Relaxed structures from a DFT study of these cases:
- the O-O pair (interstitial O) in Al (Fm-3m); 108-site supercell
- interstitial O in Al (Fm-3m); 108-site supercell

They can include metastable forms, forms that only their symmetry keeps from distorting, and reference structures, such as a clean host or a free molecule. Many lattices were held, and may come from another functional. Learned potentials proposed many of the starting structures, and made any amorphous part.

A supercell with interstitial O and interstitial O (108 Al and 2 O atoms), relaxed in r2SCAN with forces of up to 0.14 eV/Å left:
110
Lattice="0 0 11.9621 11.9621 0 0 0 11.9621 0" pbc="T T T"
Al 7.996 0.011 0.024
Al 1.998 1.989 0.018
Al 6.01 2.022 0.039
Al 9.978 1.998 0.007
Al 3.998 4.008 0.024
Al 7.988 4.001 0.015
Al 1.989 5.971 0.007
Al 5.986 5.991 0.007
Al 3.976 7.954 0.024
Al 11.949 7.961 0.015
Al 1.965 9.94 0.039
Al 5.977 9.973 0.018
Al 9.959 9.964 0.007
Al 11.941 11.951 0.024
Al 3.987 0 0.056
Al 5.988 0.006 2.005
Al 9.968 0 2
Al 0.002 1.992 1.993
Al 3.994 2.001 2.005
Al 7.987 2.004 2.003
Al 1.996 3.985 1.993
Al 5.991 3.999 2.003
Al 9.974 3.985 1.993
Al 0.002 5.976 1.993
Al 3.987 5.981 2
Al 7.973 5.987 1.993
Al 1.984 7.963 2.003
Al 5.979 7.977 1.993
Al 9.963 7.977 1.993
Al 3.981 9.961 2.005
Al 7.973 9.971 1.993
Al 11.95 9.958 2.003
Al 1.987 11.956 2.005
Al 3.987 0 3.976
Al 11.95 0.001 3.979
Al 1.984 2.003 3.971
Al 5.986 1.999 3.985
Al 9.968 1.996 3.987
Al 3.986 3.999 3.979
Al 7.973 3.986 3.992
Al 11.959 3.991 3.985
Al 1.991 5.981 3.987
Al 5.983 5.981 3.987
Al 9.968 5.981 3.987
Al 0.001 7.976 3.992
Al 3.989 7.963 3.979
Al 7.978 7.971 3.985
Al 1.989 9.963 3.985
Al 5.991 9.959 3.971
Al 9.969 9.966 3.987
Al 7.987 11.961 3.979
Al 1.955 0.005 5.931
Al 3.982 2.032 5.931
Al 3.993 9.93 5.931
Al 6.019 11.957 5.931
Al 9.968 0 5.979
Al 7.981 1.994 5.979
Al 11.945 2.005 5.962
Al 1.983 4.004 5.962
Al 5.982 3.993 5.979
Al 9.966 3.991 5.98
Al 3.987 5.981 5.979
Al 7.979 5.978 5.98
Al 11.958 5.984 5.98
Al 1.993 7.969 5.979
Al 5.992 7.958 5.962
Al 9.971 7.971 5.98
Al 7.992 9.957 5.962
Al 11.956 9.968 5.979
Al 3.987 0 7.707
Al 1.935 2.053 7.916
Al 6.04 9.909 7.916
Al 7.998 0 7.975
Al 11.939 0 7.975
Al 6.022 2.035 7.964
Al 9.965 1.997 7.973
Al 3.987 4.011 7.975
Al 7.983 3.996 7.978
Al 11.947 4.002 7.966
Al 1.99 5.984 7.973
Al 5.985 5.978 7.973
Al 9.968 5.981 7.973
Al 3.988 7.951 7.975
Al 7.99 7.96 7.966
Al 11.954 7.966 7.978
Al 1.953 9.927 7.964
Al 9.972 9.965 7.973
O 3.041 0.946 8.975
O 4.933 11.016 8.975
Al 9.968 0 9.975
Al 6.073 0.083 10.045
Al 8.012 2.025 9.983
Al 11.953 1.99 9.969
Al 4.071 2.085 10.045
Al 1.997 3.997 9.969
Al 6.012 4.024 9.983
Al 9.978 3.992 9.971
Al 3.987 5.981 9.975
Al 7.979 5.99 9.971
Al 11.958 5.972 9.971
Al 1.963 7.938 9.983
Al 5.977 7.965 9.969
Al 9.959 7.97 9.971
Al 3.904 9.877 10.045
Al 11.925 9.937 9.983
Al 7.984 9.972 9.969
Al 1.902 11.879 10.045
Al 0.007 3.981 11.958
Al 9.968 5.981 11.96
Al 7.968 7.981 11.958

A supercell with interstitial O and interstitial O (108 Al and 2 O atoms), relaxed in r2SCAN with forces of up to 0.13 eV/Å left:
110
Lattice="0 0 11.9621 11.9621 0 0 0 11.9621 0" pbc="T T T"
Al 7.969 0.002 0.007
Al 1.992 1.995 0.017
Al 5.997 1.999 0.016
Al 9.961 2.001 0.006
Al -0.001 3.987 0
Al 3.993 4.003 0.016
Al 7.976 3.991 0.004
Al 1.995 5.975 0.007
Al 5.985 5.982 0.004
Al 3.994 7.967 0.006
Al 11.955 7.969 0.008
Al 1.989 9.937 0.038
Al 5.981 9.968 0
Al 9.962 9.961 0.008
Al 3.988 11.96 0.017
Al 11.931 11.957 0.038
Al 1.994 0 1.994
Al 5.988 0.002 1.987
Al 3.996 2.003 1.992
Al 7.979 1.996 1.998
Al 11.96 1.996 1.994
Al 1.995 3.994 1.987
Al 5.985 3.991 1.995
Al 9.971 3.984 1.994
Al 3.989 5.986 1.998
Al 7.975 5.981 1.994
Al 11.96 5.976 1.989
Al 1.992 7.968 2
Al 5.978 7.978 1.994
Al 9.964 7.971 1.992
Al 3.99 9.966 1.994
Al 7.97 9.966 1.989
Al 11.953 9.959 1.995
Al 9.962 11.96 2
Al 4.019 0.005 3.949
Al 1.998 2.025 3.949
Al -0.001 0.002 3.97
Al 5.987 2.001 3.98
Al 9.969 1.994 3.988
Al 3.994 3.994 3.98
Al 7.975 3.984 3.99
Al 11.955 3.995 3.981
Al 1.992 5.987 3.98
Al 5.978 5.981 3.99
Al 9.964 5.98 3.983
Al 3.988 7.975 3.988
Al 7.973 7.971 3.983
Al 11.957 7.959 3.972
Al 1.996 9.968 3.97
Al 5.989 9.961 3.981
Al 9.953 9.963 3.972
Al 7.981 11.96 3.98
Al 2.071 0.077 5.862
Al 1.989 4.026 5.949
Al 11.903 9.909 5.921
Al 6.02 11.957 5.949
Al 9.951 0.002 5.98
Al 4.003 2.01 5.954
Al 7.975 1.996 5.979
Al 11.946 2.021 5.965
Al 5.981 3.987 5.98
Al 9.962 3.995 5.974
Al 3.99 5.981 5.979
Al 7.97 5.976 5.979
Al 11.953 5.983 5.972
Al 1.996 7.958 5.98
Al 5.989 7.969 5.974
Al 9.953 7.959 5.976
Al 4.015 9.952 5.965
Al 7.976 9.959 5.972
O 1.026 10.995 7.008
Al 1.916 2.112 7.897
Al 4.106 11.885 7.897
Al 7.975 0 7.975
Al 5.998 1.995 7.973
Al 9.93 2.025 7.979
Al 3.988 4.005 7.973
Al 7.969 3.994 7.976
Al 11.931 4.026 7.97
Al 1.994 5.981 7.975
Al 5.988 5.975 7.976
Al 9.962 5.987 7.973
Al 4.019 7.936 7.979
Al -0.001 7.958 7.977
Al 7.981 7.968 7.973
Al 6.02 9.937 7.97
Al 9.951 9.968 7.977
Al 11.844 0.077 8.052
Al 2.071 9.85 8.052
O 2.961 0.967 8.942
Al 9.93 0.005 10
Al 7.973 2.003 9.978
Al 11.935 2.01 9.984
Al 4.047 2.053 10.028
Al 1.992 4.005 9.969
Al 5.997 4.003 9.974
Al 9.961 3.994 9.975
Al 3.996 5.979 9.978
Al 7.979 5.986 9.971
Al 11.96 5.981 9.971
Al 1.998 7.936 10
Al 5.987 7.967 9.975
Al 9.969 7.975 9.969
Al 4.003 9.941 9.984
Al 7.975 9.966 9.971
Al 11.946 9.952 9.996
Al 5.998 11.96 9.969
Al 1.916 11.885 10.087
Al 9.971 5.981 11.959
Al 7.975 7.978 11.959

A supercell with interstitial O and interstitial O (108 Al and 2 O atoms), relaxed in r2SCAN with forces of up to 0.13 eV/Å left:
110
Lattice="0 0 11.9621 11.9621 0 0 0 11.9621 0" pbc="T T T"
Al 1.992 1.994 0.04
Al 5.996 1.994 0.015
Al 9.964 1.994 0.005
Al 3.991 4.003 0.029
Al 7.974 3.99 0.006
Al 11.929 3.993 0.033
Al 1.985 6.01 0.032
Al 5.984 5.982 0.003
Al 9.959 5.985 0.008
Al 3.987 7.975 0.007
Al 11.946 7.975 0.016
Al 1.985 9.94 0.032
Al 5.984 9.967 0.003
Al 9.959 9.964 0.008
Al 3.991 11.947 0.029
Al 7.974 11.96 0.006
Al 11.929 11.956 0.033
Al 9.961 0.002 2.001
Al 3.992 1.994 2.008
Al 7.975 1.994 1.994
Al 11.957 1.994 1.998
Al 1.988 3.994 2.006
Al 5.987 3.99 1.993
Al 9.961 3.985 2.001
Al 3.989 5.981 1.994
Al 7.973 5.979 1.992
Al 11.954 5.985 2.003
Al 1.987 7.975 2.009
Al 5.979 7.975 1.986
Al 9.965 7.975 1.997
Al 3.989 9.968 1.994
Al 7.973 9.971 1.992
Al 11.954 9.964 2.003
Al 1.988 11.956 2.006
Al 5.987 11.96 1.993
Al 7.982 0.002 3.98
Al 1.989 1.994 3.973
Al 5.986 1.994 3.983
Al 9.968 1.994 3.987
Al 3.993 3.994 3.975
Al 7.982 3.985 3.98
Al 11.956 3.99 3.988
Al 1.992 5.981 3.987
Al 5.989 5.985 3.978
Al 9.971 5.979 3.989
Al 0.002 7.975 3.996
Al 3.994 7.975 3.972
Al 7.978 7.975 3.984
Al 1.992 9.968 3.987
Al 5.989 9.964 3.978
Al 9.971 9.971 3.989
Al 3.993 11.956 3.975
Al 11.956 11.96 3.988
Al 3.989 1.994 5.941
Al 6.014 3.993 5.948
Al 3.996 6.01 5.949
Al 3.996 9.94 5.949
Al 6.014 11.956 5.948
Al 7.979 1.994 5.976
Al 11.948 1.994 5.966
Al 1.99 4.003 5.952
Al 9.969 3.99 5.975
Al 7.984 5.985 5.973
Al 11.959 5.982 5.978
Al 1.994 7.975 5.974
Al 5.997 7.975 5.965
Al 9.977 7.975 5.983
Al 7.984 9.964 5.973
Al 11.959 9.967 5.978
Al 1.99 11.947 5.952
Al 9.969 11.96 5.975
Al 1.935 1.994 7.916
Al 4.1 4.099 7.862
Al 4.1 11.85 7.862
Al 6.021 1.994 7.973
Al 9.955 1.994 7.97
Al 7.987 3.994 7.969
Al 11.933 4.003 7.972
Al 1.985 6.027 7.966
Al 6.013 6.01 7.966
Al 9.968 5.981 7.973
Al 4.001 7.975 7.961
Al 7.99 7.975 7.968
Al 11.955 7.975 7.976
Al 1.985 9.922 7.966
Al 6.013 9.94 7.966
Al 9.968 9.968 7.973
Al 11.933 11.947 7.972
Al 7.987 11.956 7.969
O 2.991 0.823 8.972
O 2.991 3.164 8.972
Al 4.046 1.994 10.027
Al 7.989 1.994 9.973
Al 11.922 1.994 9.97
Al 6.01 4.003 9.972
Al 9.956 3.994 9.974
Al 3.997 6.027 9.978
Al 7.975 5.981 9.97
Al 11.93 6.01 9.977
Al 1.98 7.975 9.982
Al 5.988 7.975 9.968
Al 9.953 7.975 9.975
Al 3.997 9.922 9.978
Al 11.93 9.94 9.977
Al 7.975 9.968 9.97
Al 6.01 11.947 9.972
Al 9.956 11.956 9.974
Al 1.881 4.099 10.081
Al 1.881 11.85 10.081
Al 7.967 7.975 11.96
